Hf2ZnGa3 (R-3m)

Hf2ZnGa3 was derived from Zr2ZnGa3 (R-3m; itself a constructed crystal) by replacing Zr by Hf.

The geometry is from r2SCAN (our DFT code, 500 eV cutoff) under symmetry constraints. Values from PBEsol (our DFT code) follow a separate relaxation.

Computing times, on virtual CPUs of a shared AMD EPYC server
Method | k-points | One run
r2SCAN (our DFT code) | 10×10×10 | 97 s on 1 CPU
PBEsol (our DFT code) | 10×10×10 | 46 s on 1 CPU
r2SCAN+SOC (our DFT code) | 10×10×10 | 1.7 min on 2 CPUs
HSE06 (our DFT code) | 8×8×8 | 59 s on 8 CPUs
HSE12s+SOC (our DFT code) | 8×8×8 | 5.1 min on 16 CPUs
One run is the wall time to compute the 6-atom cell from scratch, at fixed geometry with those k-points, plus any analysis of its bands, orbitals and charges, which differs between methods.

The plasma energy is the unscreened one, from the bands' slopes on the Fermi surface, which was sampled on a fine grid of its own, and not on the k-mesh. It is not the plasmon's energy, which is shifted by transitions between bands. Among metals that have been measured, Drude fits to optical data mostly come within 10% of such values for simple and noble metals. They are up to about 40% lower for transition metals and their compounds, and lower still for strongly correlated ones. The mean over directions is a root mean square. Spin-orbit coupling can matter with Hf: in tests on metals with 5d elements, it lowered the plasma energy by 5% typically and 17% at most. The resistivity is only the part that phonons cause in a perfect, ordered crystal, by the Boltzmann equation with harmonic phonons and no thermal expansion. In tests, half of 74 compounds measured 1.1 to 2 times r2SCAN's value, or 1.2 to 2.1 times PBEsol's, in part from their defects. A quarter measured more, carbides often several times as much, and a few about a third less than was computed. Spin-orbit coupling is left out, and can matter with Hf: in tests with Ta, W, Re, Ir and Pt, leaving it out put the resistivity 4 to 36% low. The mean over directions is the inverse of the mean conductivity, and is near a polycrystal's value.

Property | r2SCAN | PBEsol
Formation energy (eV/atom) | −0.437 | −0.436
Volume per atom (Å³) | 16.40 | 16.14
Resistivity from phonons at 300 K (mean over directions), in μΩ cm | 20.1 | 21.5
Drude plasma energy (mean over directions), in eV | 3.20 | 3.06

It has no band gap in r2SCAN, and the states at the Fermi level are mainly Hf d. It has none in HSE06 or HSE12s+SOC either. VdW-DF2 in the program VASP disagrees on the formation energy, giving −0.111 eV/atom.

At 0 K, r2SCAN finds no imaginary vibration in a supercell of 48 atoms.

data_Hf2ZnGa3
_symmetry_space_group_name_H-M 'R-3m'
_symmetry_Int_Tables_number 166
_cell_length_a 5.215
_cell_length_b 5.215
_cell_length_c 12.53
_cell_angle_alpha 90
_cell_angle_beta 90
_cell_angle_gamma 120
loop_
_atom_site_label
_atom_site_fract_x
_atom_site_fract_y
_atom_site_fract_z
Zn1 0 0 0
Ga1 0 0.5 0.5
Hf1 0 0 0.3748